Relaxed point defects in CuGaSeS (Cc)

Each is one defect in a periodic cell, named by the atoms that it adds and removes. Nearby atoms may have rearranged, and its site needn't be the most stable one. Unless it was free, the lattice is the bulk crystal's, which may come from another functional.

Ga in place of one S atom (Cu12Ga13S11Se12, charge +2, atomic moments summing to 0.8 μB), relaxed in r2SCAN:
48
Lattice="-3.8193 -7.7266 5.3998 3.8193 -7.7266 -5.3998 7.7683 -3.8633 5.3891" pbc="T T T"
Se 3.903 -8.657 -4.027
Ga 5.93 -8.666 -2.695
Ga 2.069 -4.862 -2.578
S 2.106 -10.551 -1.468
Se 5.874 -10.651 -1.356
S 5.845 -6.822 -1.301
Se 1.907 -6.848 -1.214
Ga 0.266 -10.674 -0.121
Ga 7.863 -10.623 0.009
Cu 3.854 -10.474 -0.042
Ga 0.109 -2.955 -0.027
Ga 3.951 -6.811 0.059
Se 3.968 -12.501 1.293
S 7.818 -12.518 1.328
Se 3.939 -4.786 1.35
Ga 0.312 -12.707 1.366
Se 0.07 -8.737 1.351
S 3.97 -8.703 1.367
Se 7.844 -8.644 1.383
S 0.117 -4.808 1.354
Ga -1.775 -4.727 2.641
Cu 5.791 -16.479 2.699
Cu 9.648 -12.563 2.66
Ga 5.972 -12.488 2.708
Cu 5.805 -8.787 2.698
Ga 2.082 -8.642 2.688
Cu 1.941 -4.944 2.694
Ga 5.951 -4.766 2.68
Cu 2.287 -12.703 2.926
S 5.922 -18.313 4.043
S 2.065 -6.769 4.036
Se 5.878 -6.759 4.033
Se -1.768 -6.747 3.996
Se 5.919 -14.491 4.051
S -1.829 -10.619 4.076
Se 1.977 -10.639 4.059
S 5.893 -10.614 4.052
Cu 7.83 -18.504 5.191
Cu 3.889 -14.38 5.389
Ga 4.018 -10.651 5.408
Cu -0.031 -10.484 5.428
Ga 0.215 -6.819 5.389
Cu 3.889 -6.621 5.385
Cu 7.65 -10.546 5.482
S 4.006 -12.529 6.742
Se 3.969 -8.643 6.735
S 0.146 -8.664 6.758
Cu 5.834 -12.676 8.088

Ga in place of one S atom (Cu12Ga13S11Se12, charge -2, atomic moments summing to 0.6 μB), loosely relaxed in r2SCAN:
48
Lattice="-3.8193 -7.7266 5.3998 3.8193 -7.7266 -5.3998 7.7683 -3.8633 5.3891" pbc="T T T"
Se 3.918 -8.657 -4.042
Ga 2.264 -4.705 -2.789
Ga 5.901 -8.612 -2.668
S 2.042 -10.489 -1.433
Se 5.87 -10.639 -1.348
Se 1.933 -6.718 -1.273
S 5.906 -6.857 -1.179
Ga 7.865 -10.562 0.038
Cu 3.824 -10.46 -0.036
Ga 3.918 -6.827 0.019
Ga 0.148 -2.927 0.034
Ga 0.17 -10.844 0.068
S 7.862 -12.476 1.328
Se 0.048 -8.656 1.329
Se 3.93 -4.789 1.346
Ga 0.447 -12.819 1.363
Se 3.993 -12.457 1.362
S 3.905 -8.683 1.398
Se 7.779 -8.644 1.43
S 0.106 -4.796 1.375
Cu 5.798 -16.428 2.728
Ga 5.993 -12.451 2.697
Cu 9.674 -12.495 2.688
Cu 5.753 -8.79 2.703
Ga 1.991 -8.658 2.691
Cu 1.945 -4.948 2.716
Ga 5.913 -4.744 2.718
Ga -1.738 -4.65 2.735
Cu 2.184 -12.774 2.909
S 5.909 -18.301 4.038
Se 5.9 -14.409 4.04
Se -1.74 -6.74 3.96
Se 2.014 -10.663 4.076
S -1.845 -10.572 4.114
S 5.879 -10.583 4.089
S 2.05 -6.775 4.074
Se 5.893 -6.745 4.065
Cu 7.824 -18.438 5.195
Ga 4.009 -10.613 5.441
Cu 7.707 -10.485 5.428
Cu 0 -10.445 5.417
Ga 0.174 -6.74 5.425
Cu 3.886 -6.591 5.405
Cu 3.964 -14.352 5.478
S 3.981 -12.495 6.792
S 0.137 -8.62 6.775
Se 4.003 -8.602 6.784
Cu 5.844 -12.679 8.08

Ga in place of one Se atom (Cu12Ga13S12Se11, charge +1), relaxed in r2SCAN:
48
Lattice="-3.8193 -7.7266 5.3998 3.8193 -7.7266 -5.3998 7.7683 -3.8633 5.3891" pbc="T T T"
Se 3.903 -8.621 -4.016
Ga 5.943 -8.617 -2.675
Se 5.853 -10.664 -1.396
S 2.065 -10.639 -1.302
Ga 1.931 -6.915 -1.328
Ga 7.861 -10.586 -0.068
Ga 0.137 -10.71 0.005
Cu 3.896 -10.508 0.028
Ga 3.962 -7.01 0.025
Ga 0.167 -2.89 -0.024
Se 7.755 -8.56 1.208
Se 0.202 -8.678 1.342
Se 3.968 -4.873 1.283
S 0.172 -4.806 1.319
Se 3.941 -12.551 1.357
S 0.059 -12.526 1.394
S 7.822 -12.445 1.352
S 4.09 -8.783 1.484
Cu 9.619 -12.871 2.585
Cu 5.809 -16.526 2.674
Cu 1.924 -12.665 2.692
Ga 5.935 -12.508 2.698
Cu -1.857 -8.769 2.681
Ga 9.651 -8.717 2.665
Cu 2.01 -4.97 2.674
Ga -1.719 -4.795 2.686
Ga 5.94 -4.773 2.663
Cu 5.962 -8.803 2.758
Ga 2.202 -8.651 2.753
Se 5.922 -14.503 4.025
S -1.799 -10.628 4.012
Se 5.924 -6.758 4.048
S 2.035 -14.481 4.052
Se 2.031 -10.648 4.072
S 5.922 -10.64 4.058
Se -1.802 -6.774 4.062
S 2.106 -6.754 4.078
Cu 3.895 -14.246 5.32
Cu 7.75 -18.185 5.395
Ga 4.026 -10.635 5.416
Cu -0.014 -10.531 5.403
Ga 0.217 -6.82 5.406
Cu 3.946 -6.578 5.422
Cu 7.608 -10.567 5.509
S 0.152 -8.706 6.737
S 4.04 -12.508 6.756
Se 4.024 -8.624 6.755
S 2.114 -10.622 9.424

Ga in place of one Se atom (Cu12Ga13S12Se11, charge +3), relaxed in r2SCAN:
48
Lattice="-3.8193 -7.7266 5.3998 3.8193 -7.7266 -5.3998 7.7683 -3.8633 5.3891" pbc="T T T"
Se 3.905 -8.634 -4.034
Ga 5.94 -8.657 -2.694
Ga 1.965 -4.75 -2.749
Se 5.848 -10.665 -1.366
Ga 1.876 -6.951 -1.365
S 2.071 -10.639 -1.322
Ga 7.874 -10.621 -0.076
Cu -0.007 -14.332 0.029
Ga 0.146 -10.681 -0.02
Cu 3.873 -10.552 0.043
Ga 0.143 -2.912 -0.036
Ga 4.038 -6.9 0.062
Se 0.176 -8.67 1.341
Se 7.771 -8.604 1.259
S 0.182 -4.811 1.318
Se 3.957 -4.84 1.323
Se 3.943 -12.557 1.356
S 0.083 -12.522 1.384
S 7.832 -12.472 1.36
S 4.019 -8.763 1.408
Cu 9.642 -12.847 2.582
Cu 5.822 -16.527 2.691
Cu 1.934 -12.675 2.704
Ga 5.936 -12.511 2.691
Cu -1.863 -8.767 2.698
Cu 5.868 -8.777 2.699
Cu 1.987 -4.953 2.706
Ga -1.719 -4.81 2.673
Ga 5.979 -4.756 2.674
Ga 2.164 -8.635 2.766
S 2.047 -14.496 4.04
Se 5.913 -14.509 4.033
S -1.782 -10.616 4.033
S 5.935 -10.609 4.017
Se 5.899 -6.757 4.034
Se 2.043 -10.658 4.062
Se -1.81 -6.78 4.067
S 2.102 -6.749 4.083
Cu 3.882 -14.298 5.349
Ga 4.038 -10.631 5.41
Cu 0.009 -10.538 5.415
Ga 0.211 -6.833 5.405
Cu 3.932 -6.602 5.438
Cu 7.589 -10.557 5.507
S 4.054 -12.525 6.746
S 0.164 -8.712 6.751
Se 4.02 -8.635 6.757
S 2.135 -10.616 9.436

Ga in place of one Se atom (Cu12Ga13S12Se11, charge -1), loosely relaxed in r2SCAN:
48
Lattice="-3.8193 -7.7266 5.3998 3.8193 -7.7266 -5.3998 7.7683 -3.8633 5.3891" pbc="T T T"
Se 3.87 -8.591 -3.982
Ga 5.941 -8.573 -2.675
Ga 2.103 -4.96 -2.585
S 2.09 -10.678 -1.353
Se 5.885 -10.627 -1.403
Ga 1.788 -7.019 -1.327
Ga 3.906 -6.888 -0.155
Cu 0.015 -14.323 -0.011
Ga 0.195 -10.654 -0.003
Ga 7.87 -10.551 -0.016
Cu 3.914 -10.464 0.009
Ga 0.16 -2.887 0.025
S 0.134 -12.49 1.319
Se 3.97 -12.519 1.331
S 7.777 -12.49 1.288
Se 7.842 -8.583 1.311
S 0.144 -4.846 1.307
Se 3.991 -4.845 1.304
Se 0.106 -8.703 1.423
S 4.066 -8.711 1.433
Cu 9.549 -12.873 2.586
Cu 1.998 -4.943 2.649
Cu 5.818 -16.517 2.693
Cu 1.949 -12.677 2.661
Ga 5.951 -12.485 2.705
Cu 5.918 -8.801 2.724
Ga 2.176 -8.659 2.696
Ga -1.724 -4.83 2.679
Ga 5.924 -4.77 2.69
Se 5.958 -14.48 4.032
S 2.082 -6.76 4.038
S 2.142 -14.46 4.053
S -1.821 -10.623 4.102
Se 2.004 -10.65 4.053
S 5.861 -10.631 4.072
Se -1.792 -6.801 4.054
Se 5.929 -6.761 4.065
Cu 3.952 -14.31 5.386
Ga 3.988 -10.663 5.404
Cu 0.006 -10.508 5.433
Ga 0.223 -6.797 5.398
Cu 3.914 -6.618 5.376
Cu 7.623 -10.606 5.456
S 0.161 -8.667 6.749
Se 4.015 -8.647 6.745
S 4.015 -12.511 6.771
Cu 5.829 -12.71 8.121
S 2.119 -10.615 9.449

Ga in place of one Se atom (Cu12Ga13S12Se11, charge -3), loosely relaxed in r2SCAN:
48
Lattice="-3.8193 -7.7266 5.3998 3.8193 -7.7266 -5.3998 7.7683 -3.8633 5.3891" pbc="T T T"
Se 3.869 -8.659 -3.985
Ga 5.887 -8.589 -2.641
Ga 2.14 -5.042 -2.446
Se 5.876 -10.647 -1.351
Ga 1.737 -7.096 -1.361
S 2.062 -10.684 -1.35
Ga 3.747 -6.876 -0.147
Ga 0.216 -10.636 0.038
Cu 3.876 -10.493 0.031
Ga 0.259 -2.914 0.03
Cu 0.021 -14.339 0.058
Ga 7.866 -10.608 0.051
S 7.785 -12.595 1.27
S 0.121 -12.485 1.341
Se 3.97 -12.558 1.359
Se 0.093 -8.629 1.386
Se 7.853 -8.64 1.365
S 0.14 -4.844 1.371
Se 4.011 -4.841 1.385
S 4.023 -8.737 1.459
Cu 9.597 -12.789 2.643
Cu 5.843 -16.539 2.723
Cu 1.935 -12.714 2.681
Ga 5.987 -12.515 2.712
Cu 5.885 -8.85 2.725
Cu -1.895 -8.833 2.684
Ga 2.119 -8.7 2.69
Cu 1.995 -4.969 2.702
Ga 5.949 -4.778 2.746
Ga -1.702 -4.826 2.75
S -1.761 -10.617 4.046
S 5.948 -18.347 4.112
S 2.092 -14.485 4.095
Se 5.952 -14.498 4.064
Se 1.973 -10.681 4.065
S 5.884 -10.67 4.1
Se -1.815 -6.85 4.097
S 2.055 -6.818 4.06
Se 5.967 -6.8 4.079
Cu 3.92 -14.382 5.404
Ga 3.988 -10.721 5.389
Cu 7.711 -10.432 5.39
Ga 0.198 -6.844 5.426
Cu 3.927 -6.718 5.357
Cu -0.008 -10.525 5.48
S 4.019 -12.559 6.784
S 0.153 -8.686 6.81
Se 4.032 -8.72 6.757

Ga in place of one Se atom (Cu12Ga13S12Se11, charge -2, atomic moments summing to 0.6 μB), relaxed in r2SCAN:
48
Lattice="-3.8193 -7.7266 5.3998 3.8193 -7.7266 -5.3998 7.7683 -3.8633 5.3891" pbc="T T T"
Se 3.881 -8.653 -3.99
Ga 5.916 -8.599 -2.654
Ga 2.127 -5.012 -2.509
Se 5.878 -10.649 -1.366
S 2.073 -10.684 -1.347
Ga 1.769 -7.053 -1.319
Ga 3.836 -6.89 -0.134
Cu 0.023 -14.347 0.037
Ga 0.204 -10.658 0.021
Ga 7.864 -10.598 0.03
Cu 3.89 -10.488 0.03
Ga 0.196 -2.925 0.039
S 7.784 -12.561 1.285
S 0.132 -12.497 1.335
Se 3.973 -12.55 1.351
Se 0.089 -8.691 1.421
Se 7.847 -8.628 1.351
S 0.13 -4.855 1.362
Se 4.002 -4.851 1.36
S 4.043 -8.736 1.46
Cu 9.575 -12.807 2.637
Cu 5.833 -16.536 2.722
Cu 1.945 -12.705 2.677
Ga 5.973 -12.51 2.714
Cu -1.929 -8.855 2.733
Cu 5.901 -8.841 2.742
Ga 2.144 -8.697 2.704
Cu 1.995 -4.968 2.687
Ga -1.725 -4.831 2.728
Ga 5.936 -4.772 2.73
S 5.944 -18.35 4.098
S 2.118 -14.487 4.076
Se 5.952 -14.497 4.06
Se 1.992 -10.68 4.075
S 5.875 -10.666 4.103
S -1.801 -10.633 4.099
Se -1.804 -6.827 4.081
S 2.063 -6.805 4.057
Se 5.948 -6.787 4.077
Cu 3.93 -14.365 5.409
Ga 3.991 -10.707 5.41
Ga 0.206 -6.836 5.424
Cu 3.917 -6.681 5.367
Cu 0 -10.528 5.467
Cu 7.668 -10.547 5.454
S 4.014 -12.55 6.789
S 0.163 -8.69 6.79
Se 4.021 -8.693 6.758

Ga in place of one Cu atom (Cu11Ga13S12Se12, charge +2), relaxed in r2SCAN:
48
Lattice="-3.8193 -7.7266 5.3998 3.8193 -7.7266 -5.3998 7.7683 -3.8633 5.3891" pbc="T T T"
Se 3.928 -8.709 -4.006
Ga 6.012 -8.612 -2.627
Ga 1.991 -4.832 -2.647
S 2.04 -10.623 -1.356
Se 5.882 -10.649 -1.363
Se 2.004 -6.809 -1.312
Ga 0.139 -10.604 -0.061
Ga 0.13 -3.01 -0.066
Ga 0.068 -14.447 -0.004
Cu 3.874 -10.492 -0.02
Ga 4.013 -6.802 0.041
Ga 7.816 -10.659 0.079
S 0.107 -12.551 1.343
Se 3.95 -12.509 1.348
S 7.821 -12.559 1.351
Se 0.09 -8.673 1.362
S 3.975 -8.691 1.352
Se 7.802 -8.637 1.357
S 0.108 -4.816 1.367
Se 3.954 -4.786 1.368
Ga 5.985 -4.856 2.645
Ga -1.805 -4.712 2.637
Cu 5.835 -16.539 2.705
Cu 1.95 -12.671 2.686
Cu 9.636 -12.653 2.699
Ga 5.949 -12.501 2.708
Cu 5.795 -8.826 2.692
Ga 2.108 -8.668 2.699
Cu 1.946 -4.953 2.69
Se 5.892 -14.516 4.036
Se 2.032 -10.664 4.038
Se -1.76 -6.796 4.01
S 2.04 -6.777 4.034
Se 5.877 -6.8 4.042
S 2.057 -14.468 4.07
S -1.784 -10.656 4.056
S 5.927 -10.635 4.052
Cu 3.899 -14.355 5.382
Ga 4.047 -10.678 5.371
Cu 0.045 -10.514 5.392
Cu 7.752 -10.502 5.394
Cu 3.868 -6.631 5.374
Ga 0.271 -6.805 5.484
S 4.035 -12.546 6.736
Se 3.97 -8.666 6.711
S 0.178 -8.711 6.764
Cu 5.851 -12.731 8.066
S 2.104 -10.646 9.461

One Cu vacancy (Cu23Ga24S24Se24, charge -1), relaxed in r2SCAN:
95
Lattice="-11.6309 0 -5.3855 -0.0864 7.7266 -10.7925 -0.0864 -7.7266 -10.7925" pbc="T T T"
Se -11.692 -0.858 -25.695
Ga -9.745 -0.928 -24.31
S -9.735 0.947 -22.928
Ga -11.611 0.924 -21.587
Ga -3.845 0.924 -21.609
Cu -7.909 1.084 -21.575
Se -11.652 -4.794 -20.212
S -11.64 -0.95 -20.223
S -3.907 -0.951 -20.228
Se -7.797 -0.938 -20.223
Se -11.662 2.921 -20.226
S -7.786 2.908 -20.221
Cu -9.807 -1.086 -18.872
Cu -2.025 -1.079 -18.926
Ga -5.776 -0.925 -18.886
Cu -5.942 2.777 -18.882
Ga -9.66 2.961 -18.865
Ga -9.646 -4.832 -18.829
S -9.701 -2.908 -17.522
Se -5.845 -2.921 -17.524
S -1.961 -2.894 -17.54
Se -9.707 0.943 -17.532
Se -1.987 0.949 -17.546
S -5.829 0.953 -17.527
S -9.708 4.832 -17.522
Se -5.85 4.8 -17.528
Ga -3.829 -2.944 -16.179
Cu -7.863 -2.784 -16.174
Cu -0.129 -2.78 -16.182
Ga -7.701 0.925 -16.173
Cu -11.715 1.085 -16.177
Cu -3.984 1.085 -16.189
Ga -3.838 4.79 -16.179
Cu -7.87 4.958 -16.179
Ga -11.558 -2.981 -16.128
Ga -11.573 4.829 -16.13
S -11.604 -4.851 -14.843
Se -7.756 -4.808 -14.828
S -3.866 -4.816 -14.823
S -7.734 -0.956 -14.824
Se -11.615 -0.932 -14.827
Se -3.886 -0.937 -14.834
S -11.599 2.906 -14.825
Se -7.755 2.93 -14.829
S -3.876 2.905 -14.83
S -7.737 6.779 -14.823
Cu -2.036 -4.98 -13.464
Cu -9.792 -4.949 -13.492
Ga -5.753 -4.789 -13.484
Cu -5.894 -1.084 -13.48
Ga -9.615 -0.922 -13.473
Ga -1.875 -0.934 -13.474
Cu -9.764 2.782 -13.473
Cu -2.037 2.785 -13.485
Ga -5.747 2.943 -13.475
Cu -5.908 6.647 -13.473
Se -5.806 -6.782 -12.126
S -1.899 -6.786 -12.115
Se -9.664 -2.926 -12.128
S -5.783 -2.907 -12.125
Se -1.929 -2.93 -12.131
Se -5.803 0.938 -12.125
S -9.653 0.956 -12.121
S -1.921 0.958 -12.138
Se -9.665 4.808 -12.132
S -5.786 4.819 -12.123
Se -1.933 4.803 -12.14
Ga -7.66 -2.932 -10.773
Cu -3.941 -2.787 -10.78
Ga -11.522 0.927 -10.751
Ga -3.79 0.925 -10.777
Cu -7.817 1.082 -10.772
Ga -7.667 4.783 -10.776
Cu -3.941 4.951 -10.786
Se -3.848 -4.813 -9.433
S -11.566 -0.956 -9.415
S -3.832 -0.957 -9.431
Se -7.725 -0.935 -9.417
S -7.695 2.908 -9.425
Se -3.848 2.926 -9.431
Ga -1.799 -4.772 -8.121
Cu -1.993 -1.081 -8.086
Ga -5.709 -0.917 -8.078
Cu -5.86 2.779 -8.079
Ga -1.832 2.943 -8.083
Cu -9.733 -1.01 -8.031
S -1.884 -2.908 -6.736
Se -1.893 0.943 -6.734
S -5.738 0.956 -6.728
Se -9.693 0.965 -6.648
Cu -0.045 -2.773 -5.388
Ga -7.652 0.919 -5.417
Cu -3.907 1.085 -5.379
Se -3.817 -0.944 -4.04
Ga -1.819 -0.887 -2.664
